Relaxed structures: WNi4Al3

A uniaxial stress strained WNi4Al3 along [001]. Positive strain is tensile. The atoms and the rest of the lattice relaxed, so that the only stress is the imposed one.

WNi4Al3 (I4/mmm), relaxed in r2SCAN+rVV10:
{"group": "I4/mmm", "cell": {"a": 4.173, "c": 11.236}, "sites": [["Al", "2b", 0, 0, 0.5], ["Al", "4e", 0, 0, 0.2496], ["Ni", "8g", 0, 0.5, 0.1213], ["W", "2a", 0, 0, 0]]}

WNi4Al3 (I4/mmm), -2% uniaxial strain along [001], relaxed in r2SCAN:
{"group": "I4/mmm", "cell": {"a": 4.216, "c": 11.035}, "sites": [["Al", "2b", 0, 0, 0.5], ["Al", "4e", 0, 0, 0.2497], ["Ni", "8g", 0, 0.5, 0.121], ["W", "2a", 0, 0, 0]]}

WNi4Al3 (I4/mmm), -2% uniaxial strain along [001], relaxed in PBEsol:
{"group": "I4/mmm", "cell": {"a": 4.215, "c": 10.995}, "sites": [["Al", "2b", 0, 0, 0.5], ["Al", "4e", 0, 0, 0.2491], ["Ni", "8g", 0, 0.5, 0.1211], ["W", "2a", 0, 0, 0]]}

WNi4Al3 (I4/mmm), -2% uniaxial strain along [001], relaxed in r2SCAN+rVV10:
{"group": "I4/mmm", "cell": {"a": 4.205, "c": 11.012}, "sites": [["Al", "2b", 0, 0, 0.5], ["Al", "4e", 0, 0, 0.2498], ["Ni", "8g", 0, 0.5, 0.1212], ["W", "2a", 0, 0, 0]]}

WNi4Al3 (I4/mmm), -1% uniaxial strain along [001], relaxed in r2SCAN:
{"group": "I4/mmm", "cell": {"a": 4.2, "c": 11.148}, "sites": [["Al", "2b", 0, 0, 0.5], ["Al", "4e", 0, 0, 0.2495], ["Ni", "8g", 0, 0.5, 0.121], ["W", "2a", 0, 0, 0]]}

WNi4Al3 (I4/mmm), -1% uniaxial strain along [001], relaxed in PBEsol:
{"group": "I4/mmm", "cell": {"a": 4.199, "c": 11.108}, "sites": [["Al", "2b", 0, 0, 0.5], ["Al", "4e", 0, 0, 0.2489], ["Ni", "8g", 0, 0.5, 0.1211], ["W", "2a", 0, 0, 0]]}

WNi4Al3 (I4/mmm), -1% uniaxial strain along [001], relaxed in r2SCAN+rVV10:
{"group": "I4/mmm", "cell": {"a": 4.189, "c": 11.124}, "sites": [["Al", "2b", 0, 0, 0.5], ["Al", "4e", 0, 0, 0.2497], ["Ni", "8g", 0, 0.5, 0.1212], ["W", "2a", 0, 0, 0]]}

WNi4Al3 (I4/mmm), +1% uniaxial strain along [001], relaxed in r2SCAN:
{"group": "I4/mmm", "cell": {"a": 4.167, "c": 11.373}, "sites": [["Al", "2b", 0, 0, 0.5], ["Al", "4e", 0, 0, 0.2494], ["Ni", "8g", 0, 0.5, 0.1214], ["W", "2a", 0, 0, 0]]}

WNi4Al3 (I4/mmm), +1% uniaxial strain along [001], relaxed in PBEsol:
{"group": "I4/mmm", "cell": {"a": 4.164, "c": 11.332}, "sites": [["Al", "2b", 0, 0, 0.5], ["Al", "4e", 0, 0, 0.2487], ["Ni", "8g", 0, 0.5, 0.1215], ["W", "2a", 0, 0, 0]]}

WNi4Al3 (I4/mmm), +1% uniaxial strain along [001], relaxed in r2SCAN+rVV10:
{"group": "I4/mmm", "cell": {"a": 4.156, "c": 11.349}, "sites": [["Al", "2b", 0, 0, 0.5], ["Al", "4e", 0, 0, 0.2495], ["Ni", "8g", 0, 0.5, 0.1215], ["W", "2a", 0, 0, 0]]}

WNi4Al3 (I4/mmm), +2% uniaxial strain along [001], relaxed in r2SCAN:
{"group": "I4/mmm", "cell": {"a": 4.149, "c": 11.485}, "sites": [["Al", "2b", 0, 0, 0.5], ["Al", "4e", 0, 0, 0.2493], ["Ni", "8g", 0, 0.5, 0.1217], ["W", "2a", 0, 0, 0]]}

WNi4Al3 (I4/mmm), +2% uniaxial strain along [001], relaxed in PBEsol:
{"group": "I4/mmm", "cell": {"a": 4.147, "c": 11.444}, "sites": [["Al", "2b", 0, 0, 0.5], ["Al", "4e", 0, 0, 0.2487], ["Ni", "8g", 0, 0.5, 0.1218], ["W", "2a", 0, 0, 0]]}

WNi4Al3 (I4/mmm), +2% uniaxial strain along [001], relaxed in r2SCAN+rVV10:
{"group": "I4/mmm", "cell": {"a": 4.14, "c": 11.461}, "sites": [["Al", "2b", 0, 0, 0.5], ["Al", "4e", 0, 0, 0.2494], ["Ni", "8g", 0, 0.5, 0.1218], ["W", "2a", 0, 0, 0]]}

WNi4Al3 (I4/mmm), +2% uniaxial strain along [001], other dimensions held, relaxed in r2SCAN:
{"group": "I4/mmm", "cell": {"a": 4.183, "c": 11.485}, "sites": [["Al", "2b", 0, 0, 0.5], ["Al", "4e", 0, 0, 0.249], ["Ni", "8g", 0, 0.5, 0.1207], ["W", "2a", 0, 0, 0]]}

WNi4Al3 (I4/mmm), +2% uniaxial strain along [001], other dimensions held, relaxed in PBEsol:
{"group": "I4/mmm", "cell": {"a": 4.182, "c": 11.444}, "sites": [["Al", "2b", 0, 0, 0.5], ["Al", "4e", 0, 0, 0.2483], ["Ni", "8g", 0, 0.5, 0.1208], ["W", "2a", 0, 0, 0]]}

WNi4Al3 (I4/mmm), +2% uniaxial strain along [001], other dimensions held, relaxed in r2SCAN+rVV10:
{"group": "I4/mmm", "cell": {"a": 4.173, "c": 11.461}, "sites": [["Al", "2b", 0, 0, 0.5], ["Al", "4e", 0, 0, 0.2491], ["Ni", "8g", 0, 0.5, 0.1208], ["W", "2a", 0, 0, 0]]}
